Relaxed point defects in In4As3P (Pmm2)

Each is one defect in a periodic cell, named by the atoms that it adds and removes. Nearby atoms may have rearranged, and its site needn't be the most stable one. Unless it was free, the lattice is the bulk crystal's, which may come from another functional.

Sn in place of one In atom (As18In23P6Sn, charge -1), relaxed in r2SCAN+rVV10:
48
Lattice="0 8.5309 -6.0316 0 8.5309 6.0316 12.7926 0 0" pbc="T T T"
As 2.115 8.51 -4.576
As 10.67 8.522 -4.583
As 6.392 8.518 -4.515
In 2.145 6.313 -3.139
In 10.618 6.325 -3.148
In 6.394 10.698 -3.051
In 10.641 10.656 -3.051
In 6.385 6.337 -3.021
In 2.158 10.64 -3.044
As 12.774 6.389 -1.674
As 4.23 6.353 -1.52
As 8.542 6.368 -1.522
As 4.279 10.651 -1.499
As 8.515 10.671 -1.508
As -0.001 10.751 -1.543
As 4.288 14.887 -1.476
As 8.502 14.898 -1.474
As 0.003 2.512 -1.32
In 12.786 8.543 -0.116
In 4.297 4.205 0.015
In 8.496 4.223 0.013
In 4.24 8.503 0.005
In 8.545 8.525 -0.002
In 4.273 12.759 0.064
In 8.515 12.769 0.067
In 12.789 12.857 0.055
Sn 0.007 5.258 0.76
P 2.264 4.178 1.533
P 6.399 4.245 1.482
P 10.533 4.198 1.529
As 2.097 8.517 1.515
As 6.394 8.472 1.501
As 10.685 8.538 1.515
P 2.14 12.738 1.466
P 10.648 12.745 1.468
P 6.392 12.783 1.51
In 6.391 10.67 2.949
In 2.173 6.307 3
In 6.396 6.305 2.998
In 10.614 6.325 2.999
In 1.998 10.697 3.039
In 10.791 10.71 3.048
As 12.791 6.424 4.516
As 4.251 10.658 4.453
As 8.533 10.673 4.453
In -0.001 8.692 5.888
In 4.275 8.547 6.006
In 8.509 8.562 6.003

Sn in place of one In atom (As18In23P6Sn, atomic moments summing to 0.6 μB), relaxed in r2SCAN+rVV10:
48
Lattice="0 8.5309 -6.0316 0 8.5309 6.0316 12.7926 0 0" pbc="T T T"
As 2.128 8.554 -4.529
As 6.39 8.551 -4.506
As 10.641 8.554 -4.536
In 2.141 6.364 -3.065
In 10.631 6.366 -3.068
In 6.394 6.358 -3.045
In 2.154 10.71 -3.019
In 6.393 10.735 -3.037
In 10.645 10.712 -3.026
As 12.783 6.404 -1.561
As 4.266 2.177 -1.513
As 8.519 2.181 -1.527
As 4.26 6.374 -1.52
As 8.522 6.373 -1.509
As 0 10.71 -1.514
As 4.275 10.697 -1.488
As 8.519 10.701 -1.498
As 4.266 14.918 -1.499
As 8.519 14.912 -1.491
As 12.789 14.911 -1.506
In 0 8.545 -0.03
In 4.281 8.525 -0.019
In 8.519 8.533 -0.02
Sn 0.002 4.293 0.113
In 4.29 4.278 0.061
In 8.5 4.268 0.063
In 4.258 12.812 0.065
In 8.524 12.802 0.071
In 12.789 12.806 0.067
P 6.395 4.28 1.508
P 10.58 4.278 1.548
As 2.136 8.537 1.497
As 6.4 8.534 1.527
As 10.66 8.538 1.503
P 2.129 12.807 1.497
P 6.389 12.816 1.495
P 10.656 12.807 1.497
P 2.217 4.274 1.555
In 6.397 6.35 3.001
In 2.138 6.376 3.005
In 10.644 6.374 3.009
In 2.144 10.721 2.976
In 6.387 10.735 2.977
In 10.648 10.724 2.976
As 12.79 10.7 4.493
In 4.269 8.549 6.012
In 12.783 8.546 6.011
In 8.501 8.557 6

Sn in place of one In atom (As36In47P12Sn, charge +1), relaxed in r2SCAN+rVV10:
96
Lattice="0 8.5309 -12.0631 0 -8.5309 -12.0631 -12.7926 8.5309 0" pbc="T T T"
P -6.397 4.266 -22.602
In -6.4 2.188 -21.117
In -2.122 2.218 -21.109
In -10.673 6.313 -21.109
In -6.393 6.343 -21.117
As -0.001 -2.16 -19.578
As -4.26 2.158 -19.593
As 0 2.16 -19.578
As -8.534 6.373 -19.593
In -4.267 -0.001 -18.101
In -0.001 0 -18.091
In -8.527 8.532 -18.101
In -0.001 -4.272 -18.014
In -8.539 4.265 -18.009
In -4.255 4.266 -18.009
In -0.001 4.272 -18.014
As -6.398 0 -16.571
As -2.136 0 -16.569
P -10.673 4.264 -16.566
P -6.397 4.265 -16.589
P -2.121 4.267 -16.566
As -10.658 8.531 -16.569
As -6.396 8.531 -16.571
In -2.14 -2.179 -15.088
In -10.628 2.17 -15.101
In -6.392 2.185 -15.101
In -2.14 2.179 -15.09
In -6.403 6.345 -15.102
In -10.654 6.352 -15.09
In -2.165 6.361 -15.101
In -10.654 10.71 -15.089
As -0.001 -6.352 -13.557
As -4.272 -2.16 -13.56
As 0 -2.169 -13.566
As -8.517 2.18 -13.556
As -4.27 2.162 -13.561
As -0.001 2.168 -13.566
As -8.524 6.369 -13.56
As -4.277 6.351 -13.556
As -0.001 6.352 -13.557
As -8.522 10.691 -13.561
In -8.508 -0.001 -12.11
In -4.278 0.001 -12.075
In -0.001 0 -12.067
In -8.515 8.53 -12.075
In -4.286 8.532 -12.11
In -4.276 -4.251 -11.979
In -8.518 4.278 -11.979
In -4.276 4.253 -11.979
In -8.518 12.781 -11.979
In -0.001 -4.236 -11.946
In 0 4.236 -11.947
P -2.145 -4.252 -10.548
As -10.658 -0.001 -10.538
As -6.414 0 -10.529
As -2.142 0.001 -10.545
P -10.649 4.279 -10.548
P -6.397 4.266 -10.538
P -2.145 4.252 -10.549
As -10.652 8.53 -10.545
As -6.38 8.531 -10.529
As -2.136 8.531 -10.538
P -10.649 12.783 -10.548
In -2.135 -2.175 -9.055
In -6.394 2.188 -9.054
In -2.134 2.176 -9.054
In -6.4 6.343 -9.054
In -10.66 6.356 -9.054
In -10.659 10.706 -9.055
In -10.672 2.217 -9.048
In -2.122 6.313 -9.048
As -4.263 -2.166 -7.523
As -0.001 -2.167 -7.532
As -8.534 2.159 -7.53
As -4.263 2.165 -7.523
As 0 2.167 -7.532
As -8.531 6.366 -7.523
As -4.26 6.371 -7.53
As -8.531 10.697 -7.523
In -0.001 0 -6.06
In -4.27 -0.001 -6.044
In -8.524 8.532 -6.044
In -8.539 4.268 -5.946
In -4.255 4.263 -5.945
As -2.127 -0.001 -4.522
P -10.673 4.266 -4.504
P -6.397 4.266 -4.526
P -2.12 4.265 -4.503
As -10.667 8.531 -4.522
In -6.401 2.186 -3.038
In -2.165 2.17 -3.039
In -6.393 6.345 -3.038
In -10.63 6.36 -3.04
As -4.276 2.182 -1.493
As -8.519 6.349 -1.493
Sn -0.001 0 -0.014

Sn in place of one In atom (As18In23P6Sn, atomic moments summing to 0.6 μB), relaxed in HSE06:
48
Lattice="0 8.5309 -6.0316 0 8.5309 6.0316 12.7926 0 0" pbc="T T T"
As 2.179 8.531 -4.46
As 6.392 8.531 -4.516
As 10.607 8.538 -4.455
In 2.14 6.327 -3.011
In 10.646 6.329 -3.012
In 6.388 6.356 -3.027
In 2.136 10.737 -3.014
In 6.397 10.706 -3.028
In 10.642 10.738 -3.006
As 0.001 2.204 -1.545
As 4.266 2.158 -1.515
As 8.526 2.156 -1.503
As 4.267 6.36 -1.484
As 8.516 6.361 -1.491
As 12.789 6.372 -1.498
As 4.267 10.702 -1.493
As 8.514 10.701 -1.481
As 12.788 10.687 -1.498
As 0.002 14.851 -1.548
As 4.267 14.897 -1.499
As 8.524 14.9 -1.509
In 4.257 8.534 -0.02
In 8.53 8.527 -0.017
In 12.79 8.528 -0.01
Sn 12.787 17.058 -0.002
In 4.285 4.248 0.074
In 0.004 4.273 0.08
In 8.521 4.255 0.076
In 4.265 12.799 0.085
In 8.504 12.809 0.081
In 12.78 12.784 0.081
P 2.144 4.254 1.491
P 6.403 4.257 1.523
P 10.659 4.257 1.5
As 2.132 8.528 1.519
As 6.392 8.531 1.509
As 10.657 8.527 1.521
P 2.124 12.804 1.504
P 6.387 12.804 1.528
P 10.645 12.803 1.503
In 2.155 6.33 2.979
In 10.644 6.334 2.983
In 6.392 6.351 2.992
In 2.146 10.719 2.979
In 6.401 10.707 2.991
In 10.642 10.719 2.982
In 4.268 8.533 6.008
In 8.517 8.524 6.013

Sn in place of one In atom (As18In23P6Sn, charge -1), relaxed in HSE06:
48
Lattice="0 8.5309 -6.0316 0 8.5309 6.0316 12.7926 0 0" pbc="T T T"
In 4.319 8.519 -5.947
In 8.718 8.533 -5.929
As 11.036 8.541 -4.725
As 6.496 8.528 -4.492
As 2.178 8.516 -4.355
In 10.656 6.501 -3.117
In 10.645 10.568 -3.107
In 6.417 6.345 -3.012
In 2.112 10.734 -2.96
In 6.407 10.705 -3.005
In 2.115 6.317 -2.94
As 4.211 2.13 -1.488
As 8.47 2.122 -1.465
As 12.67 2.252 -1.543
As 4.286 6.343 -1.468
As 8.557 6.369 -1.5
As 12.739 6.361 -1.479
As 4.271 10.71 -1.468
As 8.548 10.693 -1.497
As 12.738 10.701 -1.487
As 12.672 14.827 -1.508
As 4.217 14.92 -1.499
As 8.476 14.949 -1.475
In -0.001 8.533 -0.015
In 4.227 8.525 -0.003
In 8.517 8.53 -0.013
In 4.287 4.227 0.085
In 8.538 4.254 0.064
In 12.745 4.274 0.109
In 4.281 12.829 0.08
In 8.525 12.816 0.055
In 12.745 12.78 0.111
P 2.13 4.22 1.492
P 10.625 4.225 1.547
P 6.406 4.26 1.533
As 6.375 8.531 1.518
As 10.643 8.539 1.525
P 2.128 12.847 1.491
P 6.398 12.792 1.528
P 10.616 12.847 1.532
As 2.106 8.53 1.554
In 2.05 6.278 2.994
In 10.564 6.333 2.982
In 6.353 6.353 3.015
In 6.347 10.704 3.022
In 2.058 10.785 2.982
In 10.545 10.75 2.979
Sn 1.125 8.542 5.241

S in place of one As atom (As17In24P6S, charge -1), relaxed in r2SCAN+rVV10:
48
Lattice="0 8.5309 -6.0316 0 8.5309 6.0316 12.7926 0 0" pbc="T T T"
As 2.211 8.423 -4.61
As 10.587 8.436 -4.61
As 6.399 8.52 -4.488
In 2.218 10.643 -3.216
In 10.58 10.653 -3.212
In 6.391 6.334 -3.012
In 6.402 10.71 -2.982
In 2.027 6.381 -2.91
In 10.771 6.399 -2.904
S 0.002 9.769 -2.375
As 4.31 2.159 -1.457
As 8.487 2.164 -1.458
As 4.263 6.375 -1.476
As 8.525 6.381 -1.486
As 4.211 10.698 -1.476
As 8.591 10.712 -1.47
As 0.007 14.639 -1.396
As 0.006 6.612 -1.258
In 12.791 4.285 -0.051
In 4.244 8.521 0.022
In 8.541 8.526 0.009
In 0.002 16.94 -0.026
In 4.264 4.276 0.095
In 8.53 4.285 0.093
In 12.789 9.524 0.144
In 4.215 12.832 0.101
In 8.581 12.845 0.114
In 12.787 12.407 0.263
P 6.398 4.231 1.516
P 2.104 4.258 1.478
P 10.689 4.265 1.481
As 6.402 8.55 1.531
As 2.081 8.568 1.518
As 10.699 8.575 1.51
P 6.392 12.814 1.48
P 2.171 12.848 1.629
P 10.625 12.864 1.642
In 2.039 6.333 2.984
In 6.404 6.323 2.958
In 10.765 6.343 2.986
In 2.191 10.717 3.049
In 6.398 10.749 2.995
In 10.604 10.722 3.045
As 4.256 6.333 4.448
As 8.548 6.338 4.453
As 0 10.621 4.525
In 4.328 8.461 5.959
In 8.469 8.468 5.96

S in place of one As atom (As17In24P6S, charge -3), relaxed in r2SCAN+rVV10:
48
Lattice="0 8.5309 -6.0316 0 8.5309 6.0316 12.7926 0 0" pbc="T T T"
In 8.597 8.548 -6.01
As 2.193 8.575 -4.584
As 6.403 8.613 -4.554
As 10.707 8.686 -4.467
In 6.399 6.39 -3.146
In 10.628 6.466 -3.07
In 2.255 6.467 -3.041
In 1.436 10.706 -3.046
In 6.308 10.714 -2.859
In 11.329 10.906 -2.737
As 3.939 10.684 -1.687
As 8.697 10.729 -1.7
As 0.034 6.461 -1.588
As 0.007 14.788 -1.572
As 0.021 2.133 -1.498
As 4.35 6.407 -1.494
As 8.492 6.397 -1.526
As 4.375 14.813 -1.481
As 8.534 14.902 -1.496
S 0.822 10.617 -0.247
In 4.172 8.621 -0.068
In 8.457 8.648 -0.131
In 0.022 4.347 0.003
In 8.544 4.266 0.047
In 4.203 12.66 0.043
In 8.477 12.705 -0.002
In 0.01 16.945 -0.022
In 4.302 4.272 0.051
In 12.768 8.355 0.232
In 12.701 12.851 0.212
P 2.169 4.215 1.419
P 10.681 4.249 1.419
P 6.42 4.206 1.498
As 10.53 8.513 1.543
As 6.352 8.558 1.459
P 6.364 12.767 1.472
P 10.551 12.839 1.559
P 2.137 12.911 1.586
As 2.198 8.363 1.672
In 6.437 6.331 2.914
In 10.624 6.269 2.944
In 2.085 10.713 2.897
In 2.257 6.155 3.04
In 6.398 10.71 2.987
In 10.693 10.72 2.996
As 4.244 10.707 4.473
As 8.535 10.684 4.504
In 4.29 8.513 5.94

S in place of one As atom (As17In24P6S, charge -2, atomic moments summing to 0.5 μB), loosely relaxed in r2SCAN+rVV10:
48
Lattice="0 8.5309 -6.0316 0 8.5309 6.0316 12.7926 0 0" pbc="T T T"
As 2.12 8.551 -4.534
As 6.391 8.585 -4.515
As 10.631 8.585 -4.538
In 6.374 6.358 -3.105
In 10.621 6.417 -3.072
In 1.401 10.717 -3.086
In 2.232 6.43 -3.001
In 11.258 10.795 -3.027
In 6.397 10.72 -2.89
As 4.03 10.692 -1.704
As 8.773 10.718 -1.675
As 0.01 6.469 -1.572
As 12.785 14.79 -1.556
As 0.015 2.142 -1.468
As 4.263 2.172 -1.515
As 8.523 2.16 -1.515
As 8.491 6.391 -1.527
As 8.519 14.883 -1.518
As 4.321 6.389 -1.448
As 4.344 14.857 -1.442
S 0.889 10.653 -0.485
In 4.224 8.641 -0.067
In 8.512 8.628 -0.112
In 8.493 4.28 0.046
In 12.784 4.362 0.014
In 4.239 12.662 0.033
In 8.513 12.711 0.008
In 12.764 16.946 -0.028
In 4.257 4.251 0.106
In 0.024 8.415 0.194
In 12.791 12.866 0.241
P 10.637 4.282 1.402
P 6.396 4.225 1.518
P 2.106 4.253 1.484
As 10.592 8.532 1.539
As 6.388 8.561 1.464
P 6.388 12.766 1.472
P 10.605 12.806 1.542
P 2.183 12.875 1.608
As 2.217 8.421 1.652
In 6.401 6.348 2.938
In 10.624 6.29 2.944
In 2.114 10.71 2.976
In 6.399 10.711 2.988
In 10.687 10.717 3.024
In 2.231 6.236 3.068
In 4.26 8.542 6.019
In 8.516 8.519 6.005

S in place of one As atom (As35In48P12S, charge +1), relaxed in r2SCAN+rVV10:
96
Lattice="0 8.5309 -12.0631 0 -8.5309 -12.0631 -12.7926 8.5309 0" pbc="T T T"
P -6.389 4.263 -22.616
In -6.377 2.183 -21.13
In -2.158 2.173 -21.142
In -10.644 6.326 -21.126
In -6.397 6.344 -21.132
As -0.001 -2.15 -19.621
As -4.24 2.162 -19.565
S -0.001 2.167 -19.589
As -8.521 6.352 -19.593
In -4.283 -0.023 -18.11
In -0.002 -0.028 -18.09
In -8.511 8.51 -18.109
In -0.001 -4.256 -18.013
In -8.528 4.259 -18.01
In -4.279 4.282 -18.013
In 0.001 4.304 -18.01
As -6.402 -0.004 -16.566
As -2.142 0.029 -16.589
P -2.133 4.237 -16.602
P -10.663 4.265 -16.583
P -6.4 4.266 -16.572
As -6.392 8.527 -16.565
As -10.653 8.56 -16.59
In -2.125 -2.18 -15.106
In -10.657 2.183 -15.096
In -6.4 2.182 -15.092
In -2.131 2.187 -15.075
In -6.398 6.345 -15.084
In -2.125 6.336 -15.11
In -10.669 6.351 -15.108
In -10.663 10.717 -15.073
As -0.001 -6.367 -13.574
As -4.251 -2.171 -13.56
As 0 -2.159 -13.568
As -8.531 2.163 -13.558
As -4.269 2.167 -13.562
As -0.001 2.166 -13.553
As -8.544 6.358 -13.56
As -4.249 6.368 -13.562
As -0.001 6.353 -13.571
As -8.523 10.696 -13.562
In -8.537 0.004 -12.071
In -4.268 0.001 -12.082
In 0 0 -12.079
In -8.526 8.529 -12.082
In -4.256 8.537 -12.07
In -4.25 -4.273 -11.972
In 0 -4.268 -12.005
In -8.543 4.255 -11.972
In -4.268 4.265 -11.983
In -0.001 4.264 -11.981
In -8.526 12.794 -11.983
As -2.135 0.008 -10.551
P -6.404 4.263 -10.552
P -2.134 4.255 -10.554
As -10.659 8.538 -10.551
P -10.659 12.786 -10.554
P -2.101 -4.263 -10.529
As -10.692 -0.014 -10.529
As -6.401 -0.002 -10.545
P -10.692 4.268 -10.529
As -6.392 8.529 -10.545
As -2.101 8.517 -10.529
In -2.153 -2.166 -9.069
In -10.635 2.173 -9.079
In -6.417 2.182 -9.067
In -2.141 2.181 -9.058
In -6.395 6.344 -9.069
In -2.149 6.326 -9.064
In -10.641 6.365 -9.067
In -10.653 10.712 -9.059
As -0.001 -2.176 -7.564
As -4.273 -2.159 -7.532
As -8.553 2.164 -7.501
As -4.283 2.163 -7.534
As 0 2.165 -7.53
As -8.52 6.374 -7.532
As -4.272 6.351 -7.53
As -8.51 10.696 -7.534
In -4.267 0.001 -6.046
In 0 -0.008 -6.043
In -8.527 8.534 -6.046
In -8.515 4.284 -5.95
In -4.266 4.257 -5.948
As -2.133 -0.003 -4.514
P -10.66 4.236 -4.538
P -6.394 4.266 -4.509
P -2.132 4.266 -4.52
As -10.66 8.529 -4.514
In -6.392 2.182 -3.029
In -2.136 2.183 -3.034
In -10.67 6.336 -3.049
In -6.398 6.345 -3.021
As -4.261 2.166 -1.495
As -8.546 6.366 -1.499
In 0 -0.004 -0.041

S in place of one As atom (As17In24P6S, charge -1), relaxed in HSE06:
48
Lattice="0 8.5309 -6.0316 0 8.5309 6.0316 12.7926 0 0" pbc="T T T"
As 2.201 8.42 -4.604
As 10.597 8.428 -4.603
As 6.399 8.51 -4.491
In 2.215 10.645 -3.221
In 10.582 10.652 -3.22
In 6.391 6.335 -2.999
In 6.403 10.705 -2.991
In 2.017 6.373 -2.91
In 10.781 6.386 -2.903
S 0.002 9.8 -2.363
As 4.301 2.16 -1.464
As 8.494 2.163 -1.466
As 4.25 6.381 -1.476
As 8.538 6.386 -1.484
As 4.215 10.692 -1.49
As 8.589 10.704 -1.483
As 0.006 14.633 -1.391
As 0.007 6.616 -1.254
In 12.79 4.291 -0.06
In 4.241 8.526 0.024
In 8.549 8.531 0.014
In 0.002 16.935 -0.033
In 4.263 4.277 0.091
In 8.532 4.283 0.088
In 4.22 12.822 0.096
In 8.574 12.834 0.107
In 12.79 9.532 0.153
In 12.786 12.409 0.279
P 6.399 4.236 1.517
P 2.101 4.263 1.472
P 10.691 4.271 1.477
As 2.078 8.562 1.516
As 6.402 8.551 1.529
As 10.705 8.571 1.511
P 6.391 12.816 1.486
P 2.18 12.848 1.625
P 10.614 12.862 1.636
In 2.039 6.331 2.99
In 6.403 6.327 2.965
In 10.765 6.343 2.993
In 2.184 10.716 3.039
In 6.397 10.747 2.995
In 10.613 10.723 3.039
As 4.253 6.335 4.458
As 8.549 6.339 4.462
As 0.002 10.619 4.528
In 4.32 8.467 5.964
In 8.477 8.472 5.966

S in place of one As atom (As17In24P6S, charge -3), relaxed in HSE06:
48
Lattice="0 8.5309 -6.0316 0 8.5309 6.0316 12.7926 0 0" pbc="T T T"
In 8.598 8.543 -6.015
As 2.191 8.563 -4.592
As 6.407 8.606 -4.554
As 10.705 8.682 -4.478
In 6.399 6.392 -3.132
In 10.633 6.467 -3.075
In 1.45 10.708 -3.054
In 2.239 6.46 -3.046
In 6.304 10.711 -2.87
In 11.313 10.906 -2.746
As 3.953 10.684 -1.677
As 8.674 10.724 -1.692
As 0.029 6.469 -1.579
As 0.007 14.779 -1.565
As 0.014 2.131 -1.491
As 8.536 2.155 -1.525
As 4.338 6.415 -1.5
As 8.5 6.401 -1.531
As 4.363 14.812 -1.486
As 8.533 14.9 -1.503
S 0.825 10.625 -0.249
In 4.187 8.621 -0.062
In 8.459 8.643 -0.123
In 0.025 4.347 0.004
In 4.301 4.278 0.043
In 8.543 4.272 0.045
In 4.217 12.665 0.044
In 8.478 12.709 -0.003
In 0.007 16.942 -0.023
In 12.767 8.375 0.229
In 12.706 12.845 0.225
P 2.174 4.232 1.412
P 10.68 4.254 1.409
P 6.416 4.207 1.493
As 6.361 8.547 1.471
As 10.531 8.506 1.548
P 6.373 12.775 1.481
P 10.549 12.836 1.563
P 2.149 12.901 1.583
As 2.198 8.378 1.661
In 6.433 6.322 2.923
In 10.628 6.263 2.946
In 2.083 10.714 2.908
In 2.245 6.17 3.032
In 6.398 10.708 2.986
In 10.69 10.716 2.995
As 4.246 10.7 4.479
In 4.291 8.505 5.946

S in place of one As atom (As17In24P6S, charge -2, atomic moments summing to 0.5 μB), relaxed in HSE06:
48
Lattice="0 8.5309 -6.0316 0 8.5309 6.0316 12.7926 0 0" pbc="T T T"
As 2.124 8.548 -4.538
As 6.396 8.585 -4.519
As 10.635 8.575 -4.549
In 6.373 6.365 -3.099
In 10.626 6.419 -3.065
In 1.395 10.719 -3.096
In 2.224 6.426 -3.006
In 11.238 10.79 -3.043
In 6.389 10.717 -2.891
As 4.033 10.696 -1.694
As 8.756 10.715 -1.672
As 0.012 6.471 -1.561
As 0.013 2.144 -1.471
As 4.267 2.168 -1.51
As 8.522 2.16 -1.514
As 4.315 6.399 -1.452
As 8.491 6.398 -1.53
As -0.001 14.788 -1.547
As 8.518 14.879 -1.52
As 4.337 14.851 -1.447
S 0.864 10.656 -0.495
In 4.236 8.645 -0.064
In 8.514 8.627 -0.106
In 8.493 4.284 0.043
In 12.786 4.357 0.018
In 4.248 12.665 0.037
In 8.517 12.712 0.008
In 12.771 16.951 -0.031
In 4.259 4.257 0.099
In 0.024 8.425 0.199
In 12.791 12.86 0.249
P 10.634 4.29 1.398
P 6.395 4.221 1.517
P 2.112 4.259 1.479
As 10.592 8.525 1.546
As 6.396 8.551 1.472
P 6.396 12.775 1.479
As 2.22 8.431 1.643
P 10.604 12.808 1.55
P 2.186 12.868 1.604
In 6.399 6.339 2.944
In 10.63 6.286 2.954
In 2.119 10.711 2.98
In 6.4 10.711 2.984
In 10.683 10.714 3.022
In 2.226 6.242 3.059
In 4.261 8.533 6.018
In 8.521 8.516 6.001

Ge in place of one In atom (As18GeIn23P6, charge -1), relaxed in r2SCAN+rVV10:
48
Lattice="0 8.5309 -6.0316 0 8.5309 6.0316 12.7926 0 0" pbc="T T T"
In 4.253 8.531 -6.023
As 2.09 8.489 -4.526
As 6.397 8.518 -4.505
As 10.7 8.496 -4.53
In 2.123 6.293 -3.055
In 10.66 6.301 -3.059
In 2.113 10.686 -3.075
In 10.683 10.696 -3.077
In 6.392 6.333 -3.018
In 6.398 10.705 -3.036
As 12.786 6.256 -1.499
As 4.249 6.363 -1.5
As 8.536 6.372 -1.502
As 0.001 10.732 -1.512
As 4.249 10.68 -1.525
As 8.546 10.696 -1.526
As 0.001 14.938 -1.494
As 4.291 14.885 -1.472
As 8.508 14.892 -1.477
As 0.009 2.488 -1.312
In 12.789 8.515 -0.1
In 8.538 0.007 0.004
In 4.251 4.221 0.039
In 8.546 4.233 0.04
In 4.234 8.531 -0.001
In 8.554 8.545 -0.006
In -0.001 12.841 0.082
In 4.271 12.762 0.081
In 8.523 12.774 0.084
Ge 0.008 5.371 0.881
P 2.114 4.236 1.474
P 6.399 4.246 1.484
P 10.688 4.245 1.471
As 2.103 8.514 1.523
As 6.395 8.505 1.5
As 10.685 8.533 1.521
P 2.141 12.745 1.498
P 6.396 12.768 1.529
P 10.652 12.75 1.5
In 2.165 6.309 3.014
In 6.398 6.321 2.989
In 10.634 6.322 3.006
In 1.993 10.681 3.05
In 6.398 10.672 3.007
In 10.806 10.692 3.059
As 4.236 10.653 4.492
As 8.559 10.665 4.494
In 0.001 8.677 5.896

Ge in place of one In atom (As18GeIn23P6, charge -3), loosely relaxed in r2SCAN+rVV10:
48
Lattice="0 8.5309 -6.0316 0 8.5309 6.0316 12.7926 0 0" pbc="T T T"
As 10.589 8.579 -4.583
As 2.094 8.522 -4.499
As 6.374 8.599 -4.49
In 11.238 6.434 -3.051
In 10.678 10.753 -3.108
In 1.67 6.317 -2.972
In 6.438 6.402 -2.991
In 2.185 10.683 -2.986
In 6.419 10.79 -3.02
As 8.724 6.441 -1.673
As 8.533 2.271 -1.583
As 4.145 6.386 -1.65
As 4.234 2.203 -1.535
As 0.02 2.287 -1.549
As 12.79 10.531 -1.503
As 8.56 10.74 -1.485
As 12.78 14.904 -1.478
As 8.492 14.977 -1.45
As 4.317 10.69 -1.426
As 0.017 5.606 -0.946
In 8.464 0.145 -0.05
In 12.756 0.116 -0.055
In 12.783 8.188 -0.125
In 8.55 8.512 -0.065
In 4.231 0.059 0.019
In 4.284 4.359 0.026
In 8.58 4.415 0.005
In 4.298 8.45 -0.028
In 12.764 12.699 0.025
In 8.536 12.844 0.098
In 4.235 12.856 0.082
Ge 0.109 3.688 0.746
P 6.435 4.305 1.446
As 2.117 8.519 1.448
As 6.428 8.534 1.514
As 10.687 8.555 1.481
P 2.102 12.822 1.479
P 6.377 12.868 1.498
P 10.661 12.87 1.501
P 10.571 4.366 1.579
P 2.369 4.282 1.682
In 2.099 10.707 2.912
In 10.709 10.764 2.928
In 6.405 6.346 2.992
In 2.129 6.407 3.021
In 10.617 6.423 3.029
In 6.373 10.766 2.961
As 4.276 6.433 4.545

Ge in place of one In atom (As18GeIn23P6, charge -2, atomic moments summing to 0.5 μB), loosely relaxed in r2SCAN+rVV10:
48
Lattice="0 8.5309 -6.0316 0 8.5309 6.0316 12.7926 0 0" pbc="T T T"
In 8.546 8.543 -6.014
As 2.099 8.511 -4.527
As 6.391 8.521 -4.516
As 10.703 8.507 -4.518
In 2.1 6.296 -3.065
In 10.709 6.293 -3.058
In 2.103 10.717 -3.078
In 10.688 10.715 -3.083
In 6.389 6.331 -3.027
In 6.403 10.702 -3.043
As 0.005 6.168 -1.451
As 4.244 6.35 -1.523
As 8.548 6.366 -1.542
As 4.25 10.68 -1.538
As 8.549 10.681 -1.533
As 12.789 10.705 -1.504
As 4.295 14.882 -1.459
As 8.498 14.899 -1.466
As 0.008 14.961 -1.48
As 0.007 2.519 -1.322
In 12.782 8.455 -0.095
In 4.248 0.02 -0.011
In 8.541 4.237 0.042
In 4.222 8.516 -0.025
In 8.561 8.522 -0.019
In 4.245 4.214 0.063
In 4.28 12.747 0.085
In 0.003 12.835 0.062
In 8.521 12.762 0.072
Ge 12.774 5.406 1.021
P 6.406 4.247 1.492
P 2.085 4.266 1.477
P 10.679 4.265 1.474
As 2.103 8.526 1.521
As 6.386 8.49 1.47
As 10.677 8.527 1.531
P 2.143 12.749 1.48
P 6.405 12.764 1.525
P 10.653 12.753 1.476
In 2.173 6.321 3.02
In 6.395 6.322 2.987
In 10.63 6.323 3.034
In 6.412 10.649 2.991
In 1.997 10.694 3.049
In 10.803 10.7 3.05
As 4.248 10.669 4.467
As 8.561 10.659 4.495
In 0 8.703 5.906
